Relaxed point defects in Ga2InAlAs4 (Pmn21)

Each is one defect in a periodic cell, named by the atoms that it adds and removes. Nearby atoms may have rearranged, and its site needn't be the most stable one. Unless it was free, the lattice is the bulk crystal's, which may come from another functional.

As in place of one In atom (Al12As49Ga24In11, charge +2), relaxed in r2SCAN+rVV10:
96
Lattice="8.1081 7.031 -6.6913 -8.1081 7.031 -6.6913 0 14.0621 6.6913" pbc="T T T"
As -0.002 12.913 -10.717
Ga -2.019 11.676 -10.025
Ga 2.017 11.677 -10.026
Al -0.003 15.258 -10.01
As -0.004 8.361 -7.581
As -2.169 11.663 -7.568
As 2.16 11.663 -7.569
As -0.003 15.357 -7.567
As -2.104 18.72 -7.608
As 2.099 18.72 -7.609
As -0.003 22.378 -7.617
As -4.074 8.203 -7.39
As 4.065 8.203 -7.389
As -4.03 15.216 -7.388
As 4.023 15.215 -7.388
Ga -6.121 9.374 -6.652
Ga -2.038 9.397 -6.67
Ga 2.029 9.397 -6.671
Ga 6.114 9.375 -6.653
In -0.004 12.89 -6.672
Ga -2.013 16.451 -6.687
Ga 2.006 16.452 -6.687
In -0.003 19.948 -6.653
In -0.003 26.933 -6.653
Al -4.062 12.903 -6.638
Al 4.053 12.902 -6.639
As -4.056 5.716 -4.209
As 4.054 5.717 -4.208
As -6.174 9.399 -4.214
As -1.932 9.415 -4.209
As 1.925 9.414 -4.21
As 6.169 9.401 -4.216
As -4.029 12.764 -4.205
As 4.027 12.764 -4.205
As -6.149 16.465 -4.203
As -1.934 16.464 -4.234
As 1.93 16.464 -4.234
As 6.144 16.465 -4.204
As -4.052 19.784 -4.24
As 4.054 19.785 -4.24
As -1.933 23.479 -4.248
As 1.929 23.479 -4.247
As -0.002 5.889 -4.086
As -0.001 12.931 -4.039
As 0.002 19.956 -4.033
Ga -1.995 4.679 -3.372
Ga 1.993 4.68 -3.372
Al -0.003 8.203 -3.358
Ga -6.041 11.668 -3.376
Ga 6.042 11.671 -3.375
In -4.044 8.175 -3.32
In 4.04 8.177 -3.321
Ga -1.995 11.685 -3.329
Ga 1.994 11.685 -3.329
In -4.032 15.229 -3.294
In 4.027 15.229 -3.293
Al -0.001 15.287 -3.336
Ga -2.022 18.73 -3.338
Ga 2.028 18.731 -3.339
Ga -6.082 18.754 -3.33
Ga 6.085 18.753 -3.329
In -4.043 22.245 -3.334
In 4.038 22.245 -3.334
Al -0.002 22.31 -3.345
As -0.004 1.278 -0.882
As -2.085 11.624 -0.878
As 2.079 11.624 -0.877
As -0.003 15.387 -0.876
As -5.988 18.693 -0.877
As -2.135 18.718 -0.885
As 2.13 18.719 -0.885
As 5.982 18.693 -0.877
As -2.029 4.698 -0.844
As 2.022 4.697 -0.844
As -0.004 8.222 -0.829
As -4.034 15.186 -0.677
As 4.025 15.186 -0.677
As -0.003 5.877 0.015
Al -4.041 12.825 -0.007
Al 4.036 12.825 -0.007
In -0.003 12.927 0.033
Ga -6.071 16.408 -0.013
Ga -2.033 16.449 0.021
Ga 6.065 16.408 -0.014
Ga 2.026 16.45 0.021
Al -4.069 19.898 0.016
In -0.003 19.948 -0.036
Al 4.063 19.899 0.017
Ga -2.086 9.366 0.058
Ga 2.079 9.365 0.058
As 0 5.887 2.529
As -1.943 16.456 2.485
As 1.938 16.456 2.486
As 0 12.931 2.656
Al -0.002 8.288 3.307
Al -0.002 15.278 3.354

Ga in place of one As atom (Al12As47Ga25In12, charge -2), relaxed in r2SCAN+rVV10:
96
Lattice="8.1081 7.031 -6.6913 -8.1081 7.031 -6.6913 0 14.0621 6.6913" pbc="T T T"
As 0.012 12.94 -10.722
Ga -2.003 11.705 -10.021
Ga 2.035 11.708 -10.021
Al 0.005 15.299 -10.032
As 0.003 8.338 -7.572
As -2.112 11.683 -7.57
As 2.124 11.685 -7.57
As 0.003 15.387 -7.563
As -2.146 18.676 -7.566
As 2.149 18.681 -7.564
As 0.001 22.433 -7.554
As -4.051 8.176 -7.38
As 4.053 8.175 -7.378
As -4.064 15.19 -7.372
As 4.067 15.19 -7.373
Ga -6.068 9.424 -6.664
Ga -2.031 9.409 -6.677
Ga 2.036 9.411 -6.677
Ga 6.071 9.425 -6.664
Al -4.07 12.835 -6.671
Al 4.081 12.835 -6.668
In 0.006 12.926 -6.667
Ga -2.047 16.432 -6.656
Ga 2.05 16.436 -6.658
In 0 19.927 -6.737
In 0.003 26.991 -6.661
As -4.031 5.705 -4.231
As 4.056 5.702 -4.231
As -6.143 9.412 -4.213
As -1.933 9.417 -4.225
As 1.943 9.419 -4.225
As 6.149 9.408 -4.213
As -4.038 12.715 -4.221
As 4.049 12.714 -4.218
As -1.941 16.438 -4.2
As 1.952 16.439 -4.201
As -6.169 16.493 -4.224
As 6.179 16.497 -4.225
As -4.037 19.812 -4.209
As 4.051 19.816 -4.212
As -1.925 23.495 -4.211
As 1.935 23.498 -4.21
As 0.005 19.952 -4.075
As 0.012 5.884 -4.035
As 0.004 12.925 -4.036
Ga -6.165 11.743 -3.366
Ga 6.175 11.734 -3.365
Ga 2.02 18.73 -3.351
Ga -2.01 4.644 -3.326
Ga 2.037 4.642 -3.326
In -4.054 8.166 -3.313
Al 0.006 8.247 -3.341
In 4.06 8.162 -3.313
Ga -2.012 11.702 -3.343
Ga 2.022 11.704 -3.343
In -4.084 15.182 -3.343
In 4.096 15.182 -3.344
Al 0.006 15.271 -3.329
Ga -6.062 18.739 -3.334
Ga -2.004 18.727 -3.343
Ga 6.079 18.744 -3.335
In -4.046 22.266 -3.309
Al 0.006 22.292 -3.338
In 4.052 22.268 -3.307
As 0.002 1.326 -0.873
As -2.087 4.652 -0.897
As 2.098 4.652 -0.898
As 0.001 8.328 -0.912
As -2.118 11.68 -0.882
As 2.124 11.679 -0.882
As 0.002 15.367 -0.878
As -5.988 18.713 -0.874
As -2.114 18.705 -0.884
As 2.12 18.705 -0.889
As 5.995 18.711 -0.874
As -4.065 15.199 -0.701
As 4.067 15.198 -0.702
Ga -2.01 9.4 0.008
Ga 2.01 9.398 0.008
Al -4.061 12.849 0.023
Al 4.066 12.847 0.025
In 0.002 12.901 0.03
Ga -6.081 16.437 0.025
Ga -2.04 16.424 0.001
Ga 2.043 16.425 -0.001
Ga 6.082 16.436 0.026
Al -4.05 19.889 0.011
In 0.004 19.938 0.035
Al 4.057 19.887 0.011
In 0.006 5.893 0.193
As -1.929 16.441 2.454
As 1.936 16.441 2.453
Ga 0.001 5.941 2.74
As 0.008 12.929 2.664
Al 0.004 8.249 3.353
Al 0.004 15.273 3.363
